Relaxed point defects in Mg2InSbN4 (Pmn21)

Each is one defect in a periodic cell, named by the atoms that it adds and removes. Nearby atoms may have rearranged, and its site needn't be the most stable one. Unless it was free, the lattice is the bulk crystal's, which may come from another functional.

Cr in place of one In atom (CrIn7Mg16N32Sb8, charge +3), loosely relaxed in r2SCAN:
64
Lattice="6.8313 5.9434 -5.4865 6.8313 -5.9434 -5.4865 -6.8313 5.9434 -5.4865" pbc="T T T"
Mg 5.177 4.93 -13.733
N 3.44 3.884 -13.193
N 5.339 7.148 -13.222
N 6.833 4.011 -12.978
Mg 5.144 0.994 -10.988
Mg 8.523 0.994 -10.988
In 3.43 3.967 -11.024
Sb 6.832 3.968 -10.986
Sb 0.003 4.077 -10.964
Mg 1.728 6.949 -10.969
Mg 5.171 6.943 -10.96
Mg 1.727 0.961 -10.936
Mg 11.941 0.961 -10.935
N 6.833 2.059 -10.384
N 5.216 4.976 -10.352
N 0.002 8.001 -10.446
N 3.409 1.923 -10.272
N 10.258 1.924 -10.271
N 1.631 4.963 -10.304
N 3.453 7.84 -10.262
N 0.001 2.144 -10.027
Cr 0.003 2.037 -8.266
Sb 3.416 2.019 -8.301
Sb 10.251 2.02 -8.3
In 0.004 7.937 -8.263
Sb 3.418 7.891 -8.255
Mg 1.658 -1.012 -8.248
Mg 5.107 -1.015 -8.247
Mg 8.56 -1.016 -8.246
In 6.834 1.978 -8.222
Mg -1.754 4.95 -8.24
Mg 1.758 4.948 -8.239
Mg 5.126 4.965 -8.239
N 3.395 -2.059 -7.708
N 1.5 1.201 -7.737
N 4.95 0.956 -7.587
N 8.718 0.956 -7.587
N 0.005 3.674 -7.621
N -3.406 3.881 -7.644
N 3.41 3.88 -7.644
N -1.79 6.913 -7.592
N 1.798 6.912 -7.591
N 6.833 -1.938 -7.463
N 6.833 4.018 -7.527
N 5.036 6.939 -7.529
In 3.403 -1.976 -5.538
Mg 1.665 0.998 -5.473
Mg 5.108 1.005 -5.484
In -3.441 3.94 -5.466
Sb 0.001 3.917 -5.467
In 3.444 3.94 -5.466
Sb 6.832 3.974 -5.53
N 1.617 -0.969 -4.865
N 0.002 2.042 -4.882
N -1.591 4.936 -4.897
N 1.593 4.935 -4.896
N 5.203 -0.982 -4.818
N 3.382 1.895 -4.776
N -5.232 4.956 -4.83
N 5.234 4.956 -4.828
Mg 1.708 -0.978 -2.753
Sb 3.419 1.948 -2.769
In 0.002 1.962 -2.723
N 1.802 0.996 -2.044

Cr in place of one In atom (CrIn7Mg16N32Sb8, charge +1, atomic moments summing to 1.8 μB), loosely relaxed in r2SCAN:
64
Lattice="6.8313 5.9434 -5.4865 6.8313 -5.9434 -5.4865 -6.8313 5.9434 -5.4865" pbc="T T T"
Mg 5.163 4.953 -13.728
N 3.437 3.872 -13.184
N 5.243 7.057 -13.173
N 6.832 4.002 -12.99
Mg 5.136 0.976 -10.98
Mg 8.528 0.976 -10.98
In 3.421 3.951 -11.005
Sb 6.831 3.965 -10.994
Mg 1.72 6.926 -10.979
Mg 5.165 6.936 -10.996
Mg 1.694 0.98 -10.919
Mg 11.969 0.98 -10.918
Sb 0 3.997 -10.939
N 6.832 2.052 -10.398
N 0 7.992 -10.444
N 3.417 1.909 -10.27
N 10.246 1.909 -10.27
N 1.626 4.957 -10.318
N 5.218 4.965 -10.347
N 3.442 7.831 -10.261
N 0 2.099 -10.141
Sb 3.377 1.985 -8.283
Sb 10.288 1.985 -8.283
In 0.001 7.921 -8.26
Sb 3.417 7.882 -8.254
Mg 1.669 -0.99 -8.242
Mg 5.119 -1.022 -8.241
Mg 8.545 -1.022 -8.241
Cr 0.001 2.008 -8.245
In 6.832 1.966 -8.226
Mg -1.725 4.917 -8.241
Mg 1.726 4.917 -8.241
Mg 5.12 4.955 -8.237
N 3.396 -2.071 -7.698
N 1.59 1.114 -7.686
N -3.42 3.875 -7.662
N 3.421 3.874 -7.662
N 4.964 0.96 -7.594
N 8.701 0.96 -7.593
N 0 3.782 -7.601
N -1.795 6.899 -7.591
N 1.797 6.899 -7.591
N 6.832 -1.941 -7.455
N 6.832 4.013 -7.528
N 5.033 6.929 -7.533
In 3.41 -1.992 -5.519
Mg 1.667 0.993 -5.509
Mg 5.112 0.983 -5.493
In -3.426 3.937 -5.484
Sb 0 3.911 -5.535
In 3.426 3.937 -5.484
Sb 6.831 3.968 -5.529
N 1.612 -0.978 -4.861
N 0 2.037 -4.889
N -1.588 4.924 -4.876
N 1.588 4.925 -4.876
N 5.205 -0.986 -4.831
N 3.39 1.888 -4.775
N -5.227 4.942 -4.837
N 5.227 4.942 -4.837
Mg 1.712 -0.989 -2.75
Sb 3.416 1.938 -2.768
In 0.001 1.972 -2.735
N 1.8 0.986 -2.047

Cr in place of one In atom (CrIn7Mg16N32Sb8, charge -1, atomic moments summing to 1.7 μB), loosely relaxed in r2SCAN:
64
Lattice="6.8313 5.9434 -5.4865 6.8313 -5.9434 -5.4865 -6.8313 5.9434 -5.4865" pbc="T T T"
Mg 5.156 4.968 -13.724
Sb 3.478 7.926 -13.746
N 3.433 3.898 -13.181
N 5.158 6.986 -13.07
N 6.833 4.009 -12.998
Mg 5.124 1.002 -10.988
Mg 8.543 1.003 -10.988
In 3.387 3.986 -10.994
Sb 6.832 3.982 -10.999
Mg 1.719 6.937 -10.985
Mg 5.155 6.94 -10.964
Mg 1.689 0.976 -10.901
Mg 11.981 0.978 -10.901
N 6.833 2.066 -10.414
N 0.002 8.009 -10.444
N 3.406 1.928 -10.26
N 10.262 1.929 -10.261
N 1.602 4.99 -10.341
N 5.22 4.963 -10.331
N 3.439 7.85 -10.248
N 0.005 1.781 -9.891
Mg 5.098 -0.954 -8.29
Mg 8.569 -0.954 -8.29
Sb 3.359 1.981 -8.258
Mg -1.679 4.923 -8.266
Mg 1.682 4.921 -8.267
In 0.002 7.917 -8.259
Mg 1.68 -0.976 -8.238
Cr 0.003 1.889 -8.165
In 6.834 1.974 -8.235
Mg 5.123 4.975 -8.232
Sb 3.423 7.907 -8.242
N 3.403 -2.046 -7.696
N -3.408 3.898 -7.689
N 3.411 3.896 -7.69
N 6.834 -1.779 -7.64
N 1.68 1.041 -7.582
N 4.979 1.005 -7.595
N 8.69 1.005 -7.596
N 0.001 3.826 -7.581
N -1.801 6.914 -7.59
N 1.805 6.913 -7.591
N 6.833 4.029 -7.527
N 5.056 6.958 -7.534
Sb 6.83 -2.013 -5.571
Sb 0.003 3.962 -5.561
In 3.447 -1.956 -5.509
Mg 1.681 0.998 -5.477
Mg 5.116 0.995 -5.498
In -3.407 3.941 -5.511
In 3.411 3.942 -5.512
Sb 6.832 3.983 -5.525
N 5.229 -0.95 -4.853
N 0.002 2.07 -4.909
N -1.607 4.962 -4.904
N 1.611 4.964 -4.904
N 1.613 -0.98 -4.844
N 3.396 1.908 -4.761
N -5.204 4.928 -4.844
N 5.207 4.929 -4.843
Sb 3.412 1.964 -2.755
Mg 1.712 -0.968 -2.745
In 0.002 2.085 -2.74
N 1.781 1.015 -2.047

Cr in place of one In atom (CrIn7Mg16N32Sb8, atomic moments summing to 2.6 μB), loosely relaxed in r2SCAN:
64
Lattice="6.8313 5.9434 -5.4865 6.8313 -5.9434 -5.4865 -6.8313 5.9434 -5.4865" pbc="T T T"
Mg 5.147 4.977 -13.723
N 3.43 3.878 -13.171
N 5.143 7.031 -13.149
N 6.834 4.016 -13.002
Mg 5.133 0.972 -10.98
Mg 8.532 0.974 -10.981
In 3.411 3.945 -10.986
Sb 6.829 3.974 -11.003
Mg 1.709 6.92 -10.984
Mg 5.148 6.937 -11.013
Mg 1.688 0.994 -10.921
Mg 11.973 0.994 -10.924
Sb -0.008 3.967 -10.946
N 6.832 2.056 -10.419
N 0.001 7.999 -10.429
N 3.425 1.902 -10.266
N 10.239 1.909 -10.268
N 1.612 4.953 -10.319
N 5.216 4.964 -10.344
N 3.428 7.834 -10.262
N -0.002 2.079 -10.206
Sb 3.411 1.949 -8.269
Sb 10.265 1.974 -8.272
Sb 3.417 7.878 -8.257
Mg 1.699 -0.985 -8.237
Mg 5.126 -1.017 -8.231
Mg 8.537 -1.013 -8.234
Cr 0.012 1.98 -8.219
In 6.841 1.975 -8.241
Mg -1.718 4.917 -8.239
Mg 1.701 4.906 -8.236
Mg 5.117 4.947 -8.238
In 0 7.92 -8.248
N 3.407 -2.082 -7.689
N -3.43 3.88 -7.669
N 3.418 3.862 -7.672
N 1.732 1.031 -7.65
N 5.027 0.965 -7.592
N 8.663 0.966 -7.592
N -0.023 3.878 -7.573
N -1.8 6.902 -7.589
N 1.799 6.893 -7.591
N 5.034 6.922 -7.55
N 6.832 -1.943 -7.468
N 6.829 4.02 -7.523
In 3.409 -1.994 -5.507
Mg 1.695 0.985 -5.524
Mg 5.125 0.98 -5.497
In -3.423 3.941 -5.493
Sb -0.006 3.94 -5.548
In 3.418 3.94 -5.496
Sb 6.829 3.973 -5.522
N 0.005 2.042 -4.928
N -1.599 4.93 -4.852
N 1.592 4.932 -4.86
N 1.607 -0.983 -4.847
N 5.206 -0.986 -4.835
N 3.407 1.895 -4.771
N -5.225 4.945 -4.84
N 5.22 4.946 -4.839
Sb 3.417 1.949 -2.766
In -0.001 1.978 -2.758
Mg 1.706 -0.985 -2.746
N 1.8 0.992 -2.059

Cr in place of one In atom (CrIn7Mg16N32Sb8, charge +2, atomic moments summing to 0.9 μB), loosely relaxed in r2SCAN:
64
Lattice="6.8313 5.9434 -5.4865 6.8313 -5.9434 -5.4865 -6.8313 5.9434 -5.4865" pbc="T T T"
Mg 5.173 4.946 -13.728
N 3.439 3.886 -13.191
N 5.299 7.117 -13.205
N 6.833 4.01 -12.984
Mg 5.14 0.988 -10.982
Mg 8.527 0.988 -10.982
In 3.423 3.967 -11.017
Sb 6.833 3.969 -10.99
Mg 1.726 6.944 -10.977
Mg 5.172 6.941 -10.973
Mg 1.71 0.969 -10.928
Mg 11.957 0.97 -10.927
Sb 0.001 4.037 -10.936
N 6.833 2.059 -10.39
N 5.218 4.973 -10.351
N 0.002 8.003 -10.446
N 3.409 1.923 -10.273
N 10.258 1.923 -10.273
N 1.632 4.969 -10.312
N 3.451 7.839 -10.264
N 0.002 2.115 -10.067
Sb 3.398 2.017 -8.294
Sb 10.271 2.017 -8.294
In 0.003 7.933 -8.262
Sb 3.419 7.893 -8.256
Mg 1.662 -0.998 -8.242
Mg 5.117 -1.012 -8.243
Mg 8.549 -1.012 -8.243
Cr 0.003 2.019 -8.25
In 6.834 1.979 -8.222
Mg -1.735 4.941 -8.244
Mg 1.739 4.941 -8.244
Mg 5.124 4.969 -8.238
N 3.396 -2.058 -7.705
N 1.538 1.173 -7.719
N -3.411 3.891 -7.652
N 3.415 3.891 -7.653
N 4.956 0.968 -7.593
N 8.713 0.968 -7.593
N 0.002 3.723 -7.611
N -1.793 6.912 -7.591
N 1.799 6.912 -7.59
N 6.833 4.024 -7.526
N 5.036 6.942 -7.529
N 6.834 -1.932 -7.447
In 3.411 -1.977 -5.531
Mg 1.664 0.998 -5.487
Mg 5.11 1 -5.491
In -3.429 3.945 -5.472
Sb 0.001 3.911 -5.505
In 3.432 3.945 -5.473
Sb 6.833 3.977 -5.528
N 1.616 -0.97 -4.865
N 0.002 2.039 -4.88
N -1.586 4.933 -4.884
N 1.588 4.933 -4.885
N 5.202 -0.974 -4.826
N 3.384 1.896 -4.777
N -5.228 4.952 -4.83
N 5.23 4.952 -4.83
Mg 1.711 -0.975 -2.752
Sb 3.417 1.95 -2.769
In 0.002 1.979 -2.727
N 1.801 0.998 -2.043

One Mg vacancy (In8Mg15N32Sb8), relaxed in r2SCAN:
63
Lattice="6.8313 5.9434 -5.4865 0 -11.8867 0 -13.6626 -11.8867 0" pbc="T T T"
Mg -5.151 -10.933 -5.479
Mg -1.678 -10.929 -5.467
In 3.493 -7.875 -5.458
Mg 1.68 -4.969 -5.474
Mg 5.185 -4.98 -5.468
In 3.468 -2.043 -5.471
Sb 6.802 -1.946 -5.483
In -3.435 -13.862 -5.419
N -4.103 -5.245 -5.442
Mg 1.726 1.058 -5.385
N -6.853 -9.881 -4.967
N 1.616 -1.025 -4.973
N -6.95 -15.673 -4.863
N -0.033 -9.803 -4.9
N -5.003 -5.546 -4.865
N -0.057 -3.917 -4.909
N -5.225 -12.892 -4.793
N -1.607 -12.905 -4.801
N -1.654 -6.971 -4.839
N 5.35 -6.951 -4.823
N 1.607 -6.932 -4.796
N 3.404 -4.079 -4.765
N 5.191 -0.929 -4.848
N 3.462 1.992 -4.775
N -3.426 -10.041 -4.737
Sb -3.391 -3.819 -2.853
In -6.811 -15.817 -2.751
Mg -8.547 -12.866 -2.759
In -6.846 -9.901 -2.811
Sb 3.427 -4.037 -2.777
Mg 1.696 -1.03 -2.833
Sb 3.408 1.95 -2.794
Mg -8.521 -18.837 -2.745
Mg -5.121 -12.854 -2.69
Mg -1.679 -12.86 -2.678
Sb -3.423 -9.939 -2.738
In 0.012 -9.878 -2.688
Mg 1.711 -6.957 -2.707
Mg -1.729 -6.913 -2.735
In -0.004 -3.973 -2.712
N 1.794 0.933 -2.406
Mg -5.091 -6.852 -2.318
N -10.251 -13.988 -2.211
N -3.418 -8.017 -2.193
N -10.24 -19.936 -2.094
N -8.624 -16.858 -2.071
N -3.401 -13.85 -2.097
N -8.64 -10.888 -2.094
N -5.049 -10.87 -2.077
N -1.805 -10.878 -2.077
N 1.818 -4.978 -2.083
N -1.848 -4.923 -2.141
N -4.968 -4.833 -2.053
N -6.845 -13.77 -1.991
N -6.834 -7.877 -2.015
N -0.017 -7.827 -1.993
N 0.017 -1.943 -2.03
In -10.177 -14.038 -0.071
Mg -8.487 -10.995 -0.064
Mg -1.736 -4.917 -0.052
Sb -13.47 -13.876 -0.004
Sb -6.815 -13.859 -0.007
Sb -6.861 -7.96 -0.021

Sn in place of one In atom (In7Mg16N32Sb8Sn, charge +1), relaxed in r2SCAN:
64
Lattice="6.8313 5.9434 -5.4865 6.8313 -5.9434 -5.4865 -6.8313 5.9434 -5.4865" pbc="T T T"
Mg 5.131 4.938 -13.723
N 3.421 3.878 -13.166
N 5.095 6.966 -13.096
N 6.834 4.03 -12.993
Mg 1.712 0.98 -10.977
Mg 5.134 0.997 -10.977
Mg 8.533 0.997 -10.977
Mg 11.955 0.981 -10.977
In 3.42 3.957 -10.991
Sb 6.833 3.98 -10.995
Mg 1.71 6.938 -10.971
Mg 5.133 6.931 -10.963
N 6.833 2.067 -10.404
N 0.002 8.009 -10.424
N 3.411 1.913 -10.262
N 10.255 1.913 -10.262
N 0.002 2.08 -10.335
N 1.616 4.958 -10.32
N 5.22 4.961 -10.329
N 3.425 7.853 -10.258
Sb 3.423 1.977 -8.273
Sb 10.246 1.977 -8.273
Sb 3.418 7.901 -8.257
Mg 1.705 -1.005 -8.236
Mg 5.118 -1 -8.237
Mg 8.549 -1 -8.237
Sn 0.002 2.01 -8.237
In 6.834 1.984 -8.23
Mg -1.725 4.964 -8.235
Mg 1.729 4.964 -8.235
Mg 5.121 4.953 -8.234
In 0.002 7.939 -8.245
N 3.414 -2.065 -7.68
N -3.408 3.877 -7.669
N 3.412 3.877 -7.668
N 1.742 1.024 -7.61
N 5.003 0.973 -7.58
N 8.666 0.973 -7.58
N -1.8 6.93 -7.582
N 1.805 6.93 -7.582
N 5.034 6.932 -7.575
N 6.834 -1.928 -7.502
N 0.002 3.974 -7.531
N 6.833 4.025 -7.517
In 3.415 -1.987 -5.505
Sb 6.832 -1.935 -5.508
Mg 1.702 0.988 -5.476
Mg 5.126 0.995 -5.485
In -3.421 3.952 -5.489
Sb 0.002 3.976 -5.496
In 3.424 3.952 -5.489
Sb 6.833 3.981 -5.519
N 0.002 2.061 -4.94
N -1.605 4.957 -4.853
N 1.608 4.958 -4.852
N 1.615 -0.983 -4.843
N 5.218 -0.985 -4.833
N 3.41 1.909 -4.771
N -5.223 4.959 -4.836
N 5.226 4.959 -4.836
In 0.002 1.978 -2.763
Sb 3.418 1.958 -2.771
Mg 1.714 -0.991 -2.747
N 1.803 0.989 -2.089

Sn in place of one In atom (In7Mg16N32Sb8Sn, charge -1), loosely relaxed in r2SCAN:
64
Lattice="6.8313 5.9434 -5.4865 6.8313 -5.9434 -5.4865 -6.8313 5.9434 -5.4865" pbc="T T T"
Mg 5.127 4.941 -13.731
N 3.419 3.878 -13.182
N 5.085 6.956 -13.094
N 6.833 4.03 -13.01
Mg 1.728 0.978 -10.99
Mg 5.137 0.996 -10.99
Mg 8.53 0.996 -10.99
Mg 11.939 0.978 -10.989
In 3.419 3.963 -11
Sb 6.833 3.988 -11.006
Mg 1.708 6.938 -10.986
Mg 5.135 6.932 -10.969
N 0.002 2.075 -10.397
N 6.833 2.07 -10.427
N 0.002 8.015 -10.44
N 3.418 1.917 -10.276
N 10.248 1.917 -10.275
N 1.618 4.968 -10.324
N 5.221 4.967 -10.33
N 3.423 7.852 -10.276
Mg 5.12 -0.995 -8.253
Mg 8.547 -0.995 -8.252
Sn 0.002 1.991 -8.265
Sb 3.428 1.965 -8.275
Sb 10.239 1.964 -8.274
In 0.002 7.934 -8.256
Sb 3.413 7.897 -8.268
Mg 1.708 -1.002 -8.245
In 6.833 1.979 -8.244
Mg -1.72 4.958 -8.244
Mg 1.724 4.958 -8.244
Mg 5.122 4.956 -8.243
N 3.416 -2.065 -7.696
N -3.411 3.879 -7.687
N 3.415 3.879 -7.687
N 1.75 1.013 -7.608
N 5.02 0.97 -7.586
N 8.646 0.97 -7.586
N -1.795 6.921 -7.588
N 1.799 6.921 -7.589
N 5.028 6.928 -7.581
N 6.834 -1.919 -7.533
N 0.002 3.965 -7.548
N 6.834 4.032 -7.529
In 3.416 -1.981 -5.514
Sb 6.833 -1.929 -5.526
Mg 1.7 0.989 -5.482
Mg 5.128 0.995 -5.499
In -3.42 3.954 -5.503
Sb 0.002 3.983 -5.508
In 3.424 3.954 -5.503
Sb 6.833 3.994 -5.525
N 0.002 2.064 -4.938
N -1.613 4.962 -4.861
N 1.616 4.962 -4.861
N 1.615 -0.976 -4.844
N 5.217 -0.976 -4.838
N 3.412 1.909 -4.79
N -5.217 4.966 -4.839
N 5.221 4.966 -4.839
Mg 1.714 -0.987 -2.757
Sb 3.424 1.955 -2.782
In 0.002 1.978 -2.743
N 1.809 0.985 -2.096

Sn in place of one In atom (In7Mg16N32Sb8Sn, charge +1), relaxed in HSE06:
64
Lattice="6.8313 5.9434 -5.4865 6.8313 -5.9434 -5.4865 -6.8313 5.9434 -5.4865" pbc="T T T"
Mg 5.133 4.94 -13.724
N 3.423 3.871 -13.161
N 5.1 6.984 -13.107
N 6.833 4.023 -12.983
Mg 1.714 0.982 -10.979
Mg 5.133 0.998 -10.977
Mg 8.534 0.998 -10.976
Mg 11.954 0.982 -10.979
In 3.42 3.949 -10.993
Sb 6.834 3.98 -10.996
Mg 1.711 6.939 -10.971
Mg 5.132 6.932 -10.962
N 6.833 2.079 -10.4
N 0.002 8.02 -10.418
N 0.002 2.091 -10.326
N 1.615 4.945 -10.329
N 5.221 4.949 -10.339
N 3.41 1.919 -10.246
N 10.257 1.919 -10.246
N 3.425 7.858 -10.244
Sb 3.417 1.979 -8.266
Sb 10.249 1.979 -8.266
Sb 3.416 7.908 -8.255
Mg 1.702 -1.004 -8.237
Mg 5.118 -1 -8.236
Mg 8.548 -1 -8.237
Sn 0.003 2.016 -8.241
In 6.834 1.989 -8.233
Mg -1.722 4.962 -8.235
Mg 1.726 4.962 -8.235
Mg 5.123 4.951 -8.234
In 0.002 7.944 -8.246
N 3.413 -2.073 -7.673
N -3.406 3.867 -7.663
N 3.411 3.868 -7.663
N 1.736 1.039 -7.62
N 5 0.986 -7.589
N 8.667 0.986 -7.59
N -1.802 6.939 -7.59
N 1.806 6.939 -7.59
N 5.029 6.943 -7.586
N 6.833 -1.935 -7.492
N 0.003 3.957 -7.522
N 6.833 4.017 -7.504
In 3.415 -1.994 -5.506
Sb 6.834 -1.941 -5.508
Mg 1.704 0.988 -5.476
Mg 5.125 0.995 -5.484
In -3.42 3.943 -5.49
In 3.425 3.943 -5.491
Sb 0.001 3.975 -5.501
Sb 6.833 3.979 -5.518
N 1.614 -0.994 -4.852
N 0.002 2.073 -4.935
N -1.604 4.946 -4.861
N 1.608 4.945 -4.862
N 5.221 -0.998 -4.842
N 3.411 1.915 -4.757
N -5.223 4.949 -4.846
N 5.227 4.95 -4.846
In 0.002 1.983 -2.761
Sb 3.42 1.964 -2.768
Mg 1.712 -0.993 -2.747
N 1.806 0.999 -2.099

Sn in place of one In atom (In7Mg16N32Sb8Sn, atomic moments summing to 0.6 μB), relaxed in HSE06:
64
Lattice="6.8313 5.9434 -5.4865 6.8313 -5.9434 -5.4865 -6.8313 5.9434 -5.4865" pbc="T T T"
Mg 5.131 4.939 -13.734
N 3.421 3.867 -13.174
N 5.09 6.975 -13.112
N 6.833 4.023 -12.996
Mg 1.714 0.983 -10.988
Mg 5.133 0.999 -10.987
Mg 8.534 0.999 -10.987
Mg 11.953 0.983 -10.988
In 3.419 3.953 -11.001
Sb 6.834 3.983 -11.007
Mg 1.708 6.939 -10.984
Mg 5.133 6.931 -10.974
N 6.833 2.081 -10.415
N 0.002 8.024 -10.429
N 3.412 1.921 -10.262
N 10.255 1.921 -10.261
N 0.002 2.093 -10.345
N 1.615 4.951 -10.338
N 5.222 4.952 -10.347
N 3.424 7.859 -10.26
Sb 3.422 1.972 -8.278
Sb 10.245 1.972 -8.278
In 0.002 7.941 -8.255
Sb 3.417 7.903 -8.268
Mg 1.705 -1.005 -8.248
Mg 5.119 -0.999 -8.248
Mg 8.547 -0.999 -8.248
Sn 0.002 2.008 -8.247
In 6.833 1.987 -8.242
Mg -1.724 4.963 -8.246
Mg 1.728 4.962 -8.246
Mg 5.122 4.953 -8.244
N 3.415 -2.077 -7.687
N -3.409 3.866 -7.678
N 3.414 3.866 -7.677
N 1.745 1.031 -7.625
N 5.007 0.983 -7.598
N 8.659 0.983 -7.598
N -1.802 6.938 -7.6
N 1.806 6.937 -7.6
N 5.029 6.941 -7.593
N 6.833 -1.934 -7.505
N 0.002 3.966 -7.532
N 6.833 4.021 -7.517
In 3.416 -1.99 -5.515
Sb 6.833 -1.936 -5.518
Mg 1.703 0.988 -5.488
Mg 5.127 0.995 -5.497
In -3.419 3.947 -5.502
In 3.424 3.947 -5.502
Sb 0.002 3.977 -5.508
Sb 6.834 3.984 -5.529
N 1.614 -0.991 -4.86
N 5.22 -0.993 -4.851
N 0.002 2.074 -4.947
N -1.605 4.949 -4.871
N 1.609 4.949 -4.871
N -5.222 4.951 -4.855
N 5.227 4.952 -4.855
N 3.412 1.916 -4.773
Mg 1.713 -0.991 -2.758
In 0.002 1.983 -2.772
Sb 3.418 1.96 -2.781
N 1.806 0.998 -2.107

Bi in place of one Mg atom (BiIn20Mg39N80Sb20, charge +3), loosely relaxed in r2SCAN:
160
Lattice="-13.6626 0 0 -6.8313 -5.9434 10.9729 -6.8313 11.8867 5.4865" pbc="T T T"
Mg -8.544 -1.011 2.741
Mg -5.119 -0.994 2.738
Sb -3.435 1.967 2.728
Mg -15.383 -1.004 2.752
Mg -11.943 -1.037 2.843
Sb -10.225 1.979 2.837
In -6.813 2.005 2.751
Mg -15.386 4.963 2.766
Mg -11.954 4.971 2.768
Mg -8.525 4.971 2.761
Mg -5.115 4.955 2.75
In -13.71 2.009 2.894
N -11.867 0.976 3.338
N -10.243 3.896 3.309
N -3.413 3.876 3.31
N -15.494 0.968 3.4
N -8.622 0.972 3.391
N -5.031 0.977 3.396
N -15.468 6.937 3.393
N -11.853 6.937 3.391
N -8.625 6.943 3.397
N -5.028 6.935 3.391
N -6.829 4.035 3.468
N -13.663 4.055 3.474
Sb -6.829 -1.956 5.435
In -16.985 9.811 5.447
Sb -6.914 9.87 5.428
In -17.086 -1.979 5.452
Sb -13.673 -1.976 5.466
In -10.24 -2.008 5.489
Mg -15.385 0.984 5.505
Mg -11.964 0.981 5.498
Mg -8.519 0.984 5.505
Mg -5.132 0.994 5.49
In -17.084 3.946 5.493
Sb -13.666 4.001 5.483
In -10.241 3.972 5.521
Sb -6.823 3.979 5.467
Mg -18.786 6.917 5.479
Mg -15.361 6.922 5.485
Mg -11.959 6.944 5.481
Mg -8.535 6.924 5.484
Sb -13.648 9.925 5.455
In -10.272 9.89 5.474
N -13.665 2.067 6.01
N -6.831 2.065 6.049
N -13.667 8.014 6.035
N -15.283 -0.998 6.134
N -12.053 -0.995 6.115
N -8.438 -0.996 6.131
N -5.221 -0.991 6.126
N -18.882 4.959 6.141
N -15.282 4.96 6.14
N -12.049 4.971 6.131
N -8.432 4.963 6.136
N -6.817 8.004 6.063
N -15.271 10.903 6.135
N -12.052 10.912 6.139
N -8.442 10.909 6.14
N -17.086 1.906 6.212
N -10.247 1.908 6.18
N -17.085 7.834 6.214
N -10.238 7.858 6.196
N -18.87 10.831 6.169
In -6.919 -3.918 8.144
In -13.642 -3.956 8.218
Sb -10.263 -3.988 8.203
Sb -17 -3.939 8.166
Mg -18.781 -0.974 8.199
Mg -15.363 -0.977 8.216
Mg -11.951 -0.996 8.215
Mg -8.556 -0.981 8.214
Sb -17.082 1.958 8.208
In -13.664 1.988 8.208
Sb -10.249 1.952 8.189
In -6.827 1.991 8.228
Mg -18.781 4.943 8.233
Mg -15.382 4.944 8.229
Mg -8.539 4.946 8.229
Mg -11.949 4.952 8.224
Sb -17.077 7.884 8.216
In -13.663 7.925 8.208
Sb -10.248 7.899 8.192
In -20.497 7.913 8.25
N -17.086 -2.06 8.798
N -10.243 -2.072 8.782
N -17.079 3.87 8.789
N -10.247 3.868 8.762
N -17.07 9.802 8.791
N -10.25 9.814 8.776
N -13.668 -1.919 8.946
N -6.821 -1.921 8.939
N -18.689 0.973 8.889
N -15.465 0.981 8.873
N -11.862 0.976 8.854
N -8.638 0.979 8.871
N -20.494 4.028 8.948
N -13.661 4.029 8.93
N -18.69 6.919 8.885
N -15.461 6.92 8.872
N -11.858 6.927 8.864
N -8.644 6.922 8.877
N -13.663 9.968 8.932
N -20.505 9.962 8.952
Sb -13.646 -1.953 10.942
Sb -20.503 -1.868 10.921
In -17.046 -1.868 10.949
Mg -11.96 0.996 10.949
In -10.243 3.949 10.937
Sb -20.493 3.981 10.945
Sb -13.667 3.985 10.925
Mg -11.967 6.923 10.937
Bi -18.802 -4.962 11.002
Mg -15.289 -4.978 10.964
Mg -8.618 -4.979 10.96
Mg -11.964 -4.947 10.984
In -10.267 -1.987 10.955
Mg -18.789 1.021 10.978
Mg -15.352 1.014 10.963
Mg -8.541 1.012 10.963
In -17.081 3.953 10.963
Mg -22.197 6.914 10.959
Mg -18.793 6.918 10.976
Mg -15.373 6.918 10.951
N -13.667 -3.862 11.545
N -20.499 2.065 11.532
N -13.652 2.075 11.518
N -20.503 7.996 11.534
N -13.661 8.005 11.503
N -20.55 -3.852 11.586
N -22.116 -0.988 11.633
N -18.876 -0.99 11.636
N -15.252 -0.971 11.636
N -12.049 -0.973 11.626
N -22.111 4.951 11.615
N -18.884 4.951 11.628
N -15.27 4.957 11.615
N -12.05 4.961 11.602
N -17.036 -3.996 11.718
N -10.252 -4.017 11.701
N -17.069 1.909 11.693
N -10.253 1.913 11.68
N -23.925 7.848 11.687
N -17.076 7.841 11.696
Sb -23.91 1.95 13.674
In -20.492 1.996 13.708
Sb -17.073 1.967 13.69
In -13.657 1.976 13.683
Mg -22.204 4.942 13.695
Mg -18.781 4.946 13.714
Mg -11.945 4.884 13.655
Mg -15.384 4.953 13.694
N -23.913 3.875 14.27
N -17.071 3.882 14.276
N -25.53 6.936 14.328
N -20.499 4.039 14.434
N -13.657 4.044 14.428
N -22.302 6.921 14.38
N -18.691 6.92 14.38
N -15.468 6.929 14.373
